Relaxed structures: Im-3m Na(110) on Fd-3m PrMg2(110)

9 cells of Na(110) on 2 of PrMg2(110), with [1-1-1] along [1-1-2]; the film is strained by −2.1% and −2.1% in the plane and +1.8% along its normal. The learned potential PET-MAD placed the film on the substrate, for up to three pairs of terminations. DFT then relaxed up to 6 Å on each side of the interface, with the rest of the substrate held and the rest of the film rigid, and the same atoms of each slab alone.

The interface (Mg32Na36Pr16), relaxed in r2SCAN+rVV10:
84
Lattice="6.1441 8.689 0 -6.1441 8.689 0 0 0 35.84" pbc="T T F"
Mg -0.004 7.838 6.593
Mg -0.003 16.527 6.593
Mg -1.54 5.521 8.04
Mg 1.525 5.519 8.039
Mg -1.54 14.21 8.04
Mg 1.525 14.208 8.039
Pr 0.003 2.22 8.142
Pr -3.078 8.723 8.059
Pr 3.066 8.723 8.059
Pr 0.003 10.909 8.142
Mg -3.072 11.942 9.458
Mg 3.072 11.942 9.458
Mg -0.002 7.669 9.583
Mg -0.002 16.358 9.583
Pr -0.003 4.306 11.004
Pr -0.003 12.995 11.004
Pr -3.077 6.531 11.079
Pr 3.067 6.531 11.079
Mg -4.598 9.789 11.098
Mg -1.542 9.796 11.098
Mg 1.546 9.789 11.098
Mg 4.602 9.796 11.098
Mg 0 7.603 12.628
Mg -3.072 11.947 12.628
Mg 3.072 11.947 12.628
Mg 0 16.292 12.628
Mg -1.522 5.423 14.114
Mg 1.527 5.429 14.13
Mg -1.528 14.12 14.131
Mg 1.52 14.112 14.115
Pr -0.001 2.183 14.207
Pr -3.075 8.688 14.155
Pr 3.075 8.687 14.156
Pr 0.004 10.875 14.201
Mg -0.003 7.593 15.732
Mg -3.077 11.995 15.69
Mg 3.073 11.97 15.692
Mg 0.004 16.28 15.747
Pr -3.075 6.521 16.985
Pr 3.081 6.494 17.096
Pr -0.02 4.354 17.174
Mg -4.596 9.825 17.234
Mg -1.555 9.832 17.214
Mg 1.553 9.775 17.222
Mg 4.607 9.778 17.248
Pr 0.008 13.032 17.164
Mg -3.084 12.137 18.707
Mg 3.053 12.057 18.726
Na -0.207 7.608 19.183
Na 0.278 16.269 19.32
Na 0.253 10.885 20.249
Na -0.227 2.371 20.292
Na 3.14 8.72 20.267
Na -3.047 9.413 20.435
Na 1.396 5.378 20.742
Na -2.847 5.774 20.739
Na -1.269 13.868 20.774
Na 0.398 7.905 23.023
Na 5.887 8.953 23.164
Na 2.722 10.679 23.177
Na 1.945 3.11 23.282
Na 1.08 14.09 23.43
Na -1.162 4.643 23.496
Na -0.919 11.222 23.503
Na 3.512 6.418 23.599
Na -2.974 8.22 23.598
Na -0.916 2.532 26.403
Na 1.132 5.428 26.403
Na -2.281 6.394 26.403
Na 3.18 8.325 26.403
Na -0.233 9.29 26.403
Na -3.647 10.255 26.403
Na 1.815 12.186 26.403
Na -1.599 13.152 26.403
Na 0.449 16.048 26.403
Na -0.226 0.603 29.349
Na 1.822 3.5 29.349
Na -1.592 4.465 29.349
Na 3.87 6.396 29.349
Na 0.456 7.361 29.349
Na -2.957 8.327 29.349
Na 2.504 10.258 29.349
Na -0.909 11.223 29.349
Na 1.139 14.119 29.349

The strained slab of Im-3m Na(110) alone (Na36), relaxed in r2SCAN+rVV10:
36
Lattice="6.1441 8.689 0 -6.1441 8.689 0 0 0 22.4" pbc="T T F"
Na -0.939 2.535 6.767
Na 1.109 5.432 6.767
Na -2.305 6.397 6.767
Na 3.157 8.328 6.767
Na -0.257 9.293 6.767
Na -3.67 10.259 6.767
Na 1.791 12.19 6.767
Na -1.622 13.155 6.767
Na 0.426 16.052 6.767
Na -0.264 0.603 9.708
Na 1.785 3.499 9.708
Na -1.629 4.465 9.708
Na 3.833 6.396 9.708
Na 0.419 7.361 9.708
Na -2.994 8.327 9.708
Na 2.467 10.258 9.708
Na -0.946 11.223 9.708
Na 1.102 14.119 9.708
Na -0.946 2.531 12.687
Na 1.102 5.427 12.687
Na -2.312 6.393 12.687
Na 3.15 8.323 12.687
Na -0.264 9.289 12.687
Na -3.677 10.254 12.687
Na 1.784 12.185 12.687
Na -1.629 13.151 12.687
Na 0.419 16.047 12.687
Na -0.257 0.602 15.633
Na 1.791 3.498 15.633
Na -1.622 4.464 15.633
Na 3.839 6.395 15.633
Na 0.426 7.36 15.633
Na -2.988 8.325 15.633
Na 2.474 10.256 15.633
Na -0.94 11.222 15.633
Na 1.109 14.118 15.633

The interface (Mg32Na36Pr16), relaxed in r2SCAN+rVV10:
84
Lattice="6.1441 8.689 0 -6.1441 8.689 0 0 0 34.56" pbc="T T F"
Mg -4.607 9.777 6.528
Mg -1.54 9.77 6.526
Mg 1.537 9.777 6.528
Mg 4.605 9.77 6.526
Pr -0.004 4.278 6.628
Pr -3.067 6.571 6.623
Pr 3.077 6.571 6.623
Pr -0.004 12.967 6.628
Mg 0.001 7.534 7.879
Mg -3.07 12.007 7.885
Mg 3.074 12.007 7.885
Mg 0.001 16.223 7.879
Pr -0.004 2.231 9.405
Pr -3.076 8.629 9.408
Pr 3.068 8.629 9.408
Pr -0.004 10.92 9.405
Mg -1.532 5.428 9.513
Mg 1.537 5.433 9.512
Mg -1.532 14.117 9.513
Mg 1.537 14.121 9.512
Mg 0 7.603 11.009
Mg -3.072 11.947 11.009
Mg 3.072 11.947 11.009
Mg 0 16.292 11.009
Pr 0.006 4.361 12.536
Pr -3.071 6.507 12.537
Pr 3.075 6.5 12.531
Mg -4.609 9.776 12.496
Mg -1.534 9.776 12.5
Mg 1.533 9.779 12.501
Mg 4.606 9.778 12.495
Pr -0.007 13.05 12.537
Mg 0.01 7.615 14.092
Mg -3.069 11.933 14.088
Mg 3.068 11.951 14.079
Mg -0.013 16.306 14.086
Pr -3.076 8.7 15.549
Pr -0.001 2.132 15.562
Mg -1.525 5.436 15.603
Mg 1.548 5.428 15.613
Pr 3.063 8.769 15.564
Pr -0.007 10.82 15.589
Mg -1.549 14.128 15.623
Mg 1.528 14.138 15.593
Mg 0.056 7.673 17.125
Mg -3.069 11.797 17.084
Mg 3.063 11.899 17.092
Mg -0.042 16.407 17.112
Na 0.077 4.43 18.627
Na 0.04 13.346 18.598
Na -3.051 6.257 18.665
Na 3.01 6.665 18.687
Na -1.628 9.434 19.109
Na -4.673 9.602 19.208
Na 4.51 9.924 19.16
Na 1.339 10.124 19.256
Na -2.777 12.374 20.244
Na -0.067 6.831 21.328
Na -2.311 3.863 21.628
Na 5.358 7.726 21.646
Na -3.545 7.41 22.153
Na 0.418 13.051 22.17
Na 0.81 2.39 22.32
Na 2.25 9.392 22.423
Na -1.473 10.184 22.48
Na 2.875 5.57 22.625
Na 0.439 4.476 25.239
Na -2.974 5.442 25.239
Na 2.487 7.373 25.239
Na -0.927 8.338 25.239
Na -4.34 9.303 25.239
Na 4.535 10.269 25.239
Na 1.122 11.234 25.239
Na -2.292 12.2 25.239
Na -0.244 15.096 25.239
Na 1.128 2.547 28.185
Na -2.285 3.513 28.185
Na 3.176 5.444 28.185
Na -0.237 6.409 28.185
Na -3.65 7.375 28.185
Na 5.224 8.34 28.185
Na 1.811 9.306 28.185
Na -1.602 10.271 28.185
Na 0.446 13.167 28.185

The interface (Mg32Na36Pr16), relaxed in r2SCAN+rVV10:
84
Lattice="6.1441 8.689 0 -6.1441 8.689 0 0 0 35.84" pbc="T T F"
Mg -0.004 7.736 6.741
Mg -3.07 11.8 6.737
Mg 3.074 11.8 6.737
Mg -0.004 16.425 6.741
Pr 0.006 2.153 8.236
Mg -1.541 5.428 8.204
Mg 1.53 5.422 8.199
Pr -3.082 8.7 8.236
Pr 3.062 8.7 8.236
Pr 0.006 10.842 8.236
Mg -1.541 14.117 8.204
Mg 1.53 14.111 8.199
Mg -0.001 7.617 9.756
Mg -3.072 11.924 9.752
Mg 3.072 11.924 9.752
Mg -0.001 16.306 9.756
Pr -0.006 4.339 11.274
Pr -3.071 6.522 11.269
Pr 3.073 6.522 11.269
Mg -4.606 9.772 11.293
Mg -1.536 9.775 11.293
Mg 1.538 9.772 11.293
Mg 4.608 9.775 11.293
Pr -0.006 13.028 11.274
Mg -0.005 7.607 12.833
Mg -3.08 11.938 12.838
Mg 3.075 11.941 12.832
Mg 0.007 16.3 12.84
Mg -1.536 5.43 14.339
Mg 1.526 5.426 14.325
Mg -1.537 14.119 14.303
Mg 1.548 14.125 14.326
Pr 0.008 2.171 14.421
Pr -3.08 8.684 14.422
Pr 3.082 8.684 14.383
Pr -0.011 10.864 14.383
Mg -0.004 7.569 15.942
Mg 3.077 11.977 15.939
Mg -3.103 11.99 15.97
Mg 0.032 16.244 15.974
Pr 3.103 6.573 17.175
Pr -0.033 12.975 17.16
Pr -0.034 4.314 17.282
Pr -3.03 6.528 17.303
Mg 4.623 9.743 17.439
Mg -1.55 9.806 17.432
Mg 1.536 9.781 17.38
Mg -4.603 9.766 17.493
Na 0.194 7.661 19.428
Na 2.881 11.913 19.448
Na 0.193 15.561 19.744
Na 2.809 4.048 19.81
Na -0.009 1.886 20.45
Na 3.254 8.406 20.368
Na -2.979 8.86 20.432
Na -0.269 11.251 20.363
Na -1.379 5.356 20.759
Na -1.303 14.11 22.895
Na 1.512 6.399 22.963
Na 2.076 13.1 23.001
Na -5.367 8.265 23.241
Na -3.206 11.158 23.241
Na 0.223 9.984 23.322
Na 3.649 9.457 23.425
Na -0.44 3.522 23.473
Na -1.969 7.334 23.458
Na 0.124 1.53 26.241
Na 2.172 4.426 26.241
Na -1.241 5.392 26.241
Na 4.22 7.322 26.241
Na 0.807 8.288 26.241
Na -2.606 9.253 26.241
Na 2.855 11.184 26.241
Na -0.558 12.15 26.241
Na 1.49 15.046 26.241
Na -0.551 3.463 29.187
Na 1.496 6.359 29.187
Na -1.917 7.324 29.187
Na -5.33 8.29 29.187
Na 3.545 9.255 29.187
Na 0.131 10.221 29.187
Na -3.282 11.186 29.187
Na 2.179 13.117 29.187
Na -1.234 14.083 29.187
